Relaxed structures from a DFT study of the aqueous cleavage of the Ge-H bond of GeH(GeH3)2-H (a cluster model of germanium) by HCl; 3 further explicit waters, its parts already together

They can include metastable forms and fragments. Learned potentials proposed many of the starting structures.

The reactants' complex (1 Cl, 3 Ge, 15 H and 3 O atoms, singlet), relaxed in B3LYP-D4 in a continuum of water:
22
pbc="F F F"
Ge -2.388 0.039 -1.319
Ge -1.397 1.018 0.681
Ge 0.262 2.699 0.08
H -0.73 -0.089 1.523
Cl 1.337 -2.601 2.539
O 2.529 -0.217 1.002
O 1.39 -0.79 -1.157
O 0.047 -2.708 -0.254
H -1.336 -0.038 -2.447
H -2.895 -1.395 -1.048
H -3.573 0.887 -1.829
H -2.501 1.659 1.554
H -0.398 4.07 -0.173
H 1.321 2.865 1.192
H 0.996 2.275 -1.211
H 1.874 -0.462 -0.28
H 2.167 -0.936 1.591
H 2.231 0.619 1.395
H 0.761 -1.575 -0.845
H 0.831 -0.063 -1.487
H 0.377 -2.729 0.686
H -0.906 -2.531 -0.192

The products' complex (1 Cl, 3 Ge, 15 H and 3 O atoms, singlet), relaxed in B3LYP-D4 in a continuum of water:
22
pbc="F F F"
Ge -0.279 -1.99 0.955
Ge 0.773 -1.255 -1.118
Ge 0.486 0.988 -2.026
H -3.125 -0.043 -1.115
Cl -0.665 -2.363 -2.592
O 1.134 1.703 1.871
O -1.517 1.662 1.088
O 2.564 -0.104 0.406
H -1.732 -1.475 0.979
H 0.463 -1.48 2.203
H -0.306 -3.532 0.967
H 2.066 -1.988 -1.512
H -1.017 1.326 -2.019
H 1.253 2.049 -1.22
H 0.985 0.989 -3.485
H 2.884 -0.784 1.018
H -1.868 0.757 1.089
H 1.128 1.496 2.818
H -3.88 -0.107 -1.043
H -1.597 1.945 0.163
H 2.064 0.535 0.975
H 0.185 1.67 1.598

A reactant or product on its own (1 Cl, 3 Ge and 7 H atoms, singlet), relaxed in B3LYP-D4 in a continuum of water:
11
pbc="F F F"
Cl -1.502 1.492 1.722
Ge -0.855 -0.048 0.208
Ge 0.819 -1.396 1.363
Ge -0.078 1.244 -1.711
H -2.168 -0.813 -0.065
H 1.337 -2.489 0.41
H 1.984 -0.482 1.785
H 0.196 -2.047 2.612
H -1.22 2.129 -2.244
H 0.39 0.278 -2.815
H 1.098 2.132 -1.266
